Relaxed point defects in KW19N30 (P-62m)

Each is one defect in a periodic cell, named by the atoms that it adds and removes. Nearby atoms may have rearranged, and its site needn't be the most stable one. Unless it was free, the lattice is the bulk crystal's, which may come from another functional.

One interstitial H atom (HK3N90W57), relaxed in r2SCAN with the lattice free:
151
Lattice="-7.5082 -4.3354 0.0117 7.5078 -4.3346 0 -0.0208 -0.036 26.969" pbc="T T T"
K -0.676 -1.173 0.011
N 0.787 -7.308 2.296
N -1.716 -5.773 2.298
N 3.295 -5.77 2.283
N -4.14 -4.373 2.298
N 0.865 -4.366 2.283
N 5.864 -4.383 2.293
N -1.706 -2.956 2.265
N 3.295 -2.964 2.283
N 0.782 -1.449 2.293
W -0.881 -7.197 3.416
W -3.388 -5.87 3.432
W 1.618 -5.868 3.421
W -5.791 -4.363 3.416
W -0.784 -4.361 3.413
W 4.222 -4.363 3.417
W -3.384 -2.86 3.413
W 1.62 -2.861 3.417
W -0.885 -1.535 3.45
N 0.79 -7.303 4.74
N -1.713 -5.751 4.739
N 3.288 -5.753 4.732
N -4.122 -4.36 4.739
N 0.883 -4.364 4.732
N 5.889 -4.355 4.738
N -1.716 -2.975 4.73
N 3.29 -2.972 4.733
N 0.793 -1.413 4.738
W -2.521 -4.367 5.886
W 2.487 -4.363 5.882
W -0.011 -0.02 5.881
N -0.812 -7.3 7.226
N -3.316 -5.745 7.222
N 1.689 -5.745 7.22
N -5.915 -4.354 7.226
N -0.911 -4.355 7.22
N 4.094 -4.356 7.215
N -3.315 -2.968 7.22
N 1.69 -2.968 7.215
N -0.812 -1.408 7.216
W 0.851 -7.197 8.479
W -1.652 -5.844 8.477
W 3.354 -5.844 8.473
W -4.234 -4.353 8.477
W 0.771 -4.353 8.473
W 5.777 -4.353 8.469
W -1.652 -2.863 8.473
W 3.353 -2.864 8.468
W 0.851 -1.509 8.469
N 1.685 -5.753 9.747
N -0.893 -4.352 9.747
N 4.112 -4.352 9.743
N -3.321 -2.95 9.747
N 1.684 -2.95 9.743
N -0.818 -1.419 9.743
N -0.819 -7.285 9.752
N -3.321 -5.754 9.75
N -5.898 -4.352 9.752
W -2.511 -4.351 10.949
W 2.495 -4.35 10.945
W -0.008 -0.015 10.941
N 0.796 -7.291 12.219
N -1.706 -5.741 12.218
N 3.299 -5.741 12.214
N -4.118 -4.349 12.218
N 0.888 -4.348 12.214
N 5.893 -4.348 12.211
N -1.706 -2.956 12.214
N 3.3 -2.956 12.21
N 0.797 -1.406 12.211
W -0.867 -7.191 13.484
W -3.37 -5.838 13.483
W 1.636 -5.837 13.48
W -5.793 -4.347 13.484
W -0.788 -4.347 13.479
W 4.218 -4.347 13.476
W -3.369 -2.856 13.479
W 1.636 -2.856 13.476
W -0.867 -1.503 13.476
N 0.799 -7.287 14.747
N -1.704 -5.738 14.746
N 3.301 -5.737 14.742
N -4.116 -4.346 14.746
N 0.89 -4.345 14.742
N 5.895 -4.345 14.74
N -1.704 -2.953 14.742
N 3.301 -2.953 14.738
N 0.799 -1.403 14.74
W -0.004 -8.679 16.014
W -2.507 -4.344 16.011
W 2.499 -4.343 16.008
N -0.812 -7.276 17.218
N -3.315 -5.743 17.216
N 1.69 -5.744 17.212
N -5.894 -4.342 17.218
N -0.887 -4.342 17.21
N 4.12 -4.341 17.207
N -3.315 -2.94 17.21
N 1.69 -2.938 17.207
N -0.811 -1.407 17.211
W 0.858 -7.185 18.488
W -1.643 -5.831 18.488
W 3.361 -5.83 18.482
W -4.226 -4.339 18.488
W 0.779 -4.339 18.482
W 5.785 -4.338 18.482
W -1.644 -2.85 18.481
W 3.361 -2.849 18.477
W 0.86 -1.494 18.482
N -0.799 -7.284 19.748
N -3.306 -5.728 19.742
N 1.701 -5.725 19.738
N -5.907 -4.335 19.748
N -0.901 -4.336 19.736
N 4.1 -4.338 19.732
N 1.703 -2.953 19.732
N -3.303 -2.949 19.736
N -0.804 -1.394 19.741
W -2.507 -4.343 21.069
W 2.499 -4.343 21.078
W -0.016 -0.029 21.065
N -1.696 -5.738 22.205
N 3.314 -5.746 22.205
N -4.12 -4.338 22.205
N 0.876 -4.339 22.205
N 5.893 -4.347 22.211
N -1.7 -2.946 22.221
N 3.31 -2.938 22.197
N 0.798 -1.405 22.211
N 0.79 -7.302 22.301
W -0.895 -7.168 23.536
W -3.366 -5.832 23.512
W 1.654 -5.807 23.5
W -5.759 -4.36 23.536
W -0.777 -4.342 23.529
W 4.21 -4.34 23.52
W 1.646 -2.86 23.52
W -3.37 -2.845 23.529
W -0.871 -1.511 23.539
N 3.32 -2.921 24.65
N 0.812 -7.265 24.732
N -1.688 -5.755 24.665
N 3.32 -5.759 24.667
N -4.138 -4.34 24.665
N 0.861 -4.34 24.667
N 5.904 -4.33 24.656
N -1.676 -2.904 24.682
N 0.807 -1.387 24.656
H 0.815 -7.259 25.744
K -2.641 -4.576 26.97
K 2.491 -4.357 26.958
